Relaxed structures: P4/nmm TaMoN(001) on Im-3m Mo(100)

1 cell of TaMoN(001) on 1 of Mo(100), with [010] along [001]; the film is strained by +2.5% and +2.5% in the plane and −1.4% along its normal. The learned potential PET-MAD placed the film on the substrate, for up to three pairs of terminations. DFT then relaxed up to 6 Å on each side of the interface, with the rest of the substrate held and the rest of the film rigid, and the same atoms of each slab alone.

The interface (12 Mo, 4 N and 4 Ta atoms), relaxed in r2SCAN+rVV10:
20
Lattice="3.1488 0 0 0 3.1488 0 0 0 40.32" pbc="T T F"
Mo 1.584 1.579 7.098
Mo 0.003 0 8.451
Mo 1.577 1.576 10.111
Mo 0 0 11.644
Mo 1.574 1.575 13.246
Mo 3.148 0.002 14.769
Mo 1.573 1.577 16.378
Mo 3.147 0.004 17.836
N 3.146 0.005 19.892
Ta 1.571 1.579 19.913
Mo 3.145 0.006 21.94
Mo 1.57 1.58 23.375
Ta 3.144 0.006 25.201
N 1.57 1.58 25.534
N 3.144 0.006 27.42
Ta 1.57 1.58 27.755
Mo 3.138 0.001 29.576
Mo 1.565 1.576 31.033
Ta 3.141 3.148 32.828
N 1.566 1.574 33.195

The strained slab of P4/nmm TaMoN(001) alone (4 Mo, 4 N and 4 Ta atoms), relaxed in r2SCAN+rVV10:
12
Lattice="3.1488 0 0 0 3.1488 0 0 0 26.88" pbc="T T F"
N 3.144 0.013 6.724
Ta 1.571 1.588 7.101
Mo 3.142 0.013 8.889
Mo 1.568 1.588 10.344
Ta 3.144 0.015 12.162
N 1.569 1.589 12.496
N 3.143 0.015 14.382
Ta 1.569 1.589 14.717
Mo 3.137 0.01 16.538
Mo 1.565 1.584 17.995
Ta 3.141 0.008 19.79
N 1.565 1.582 20.157
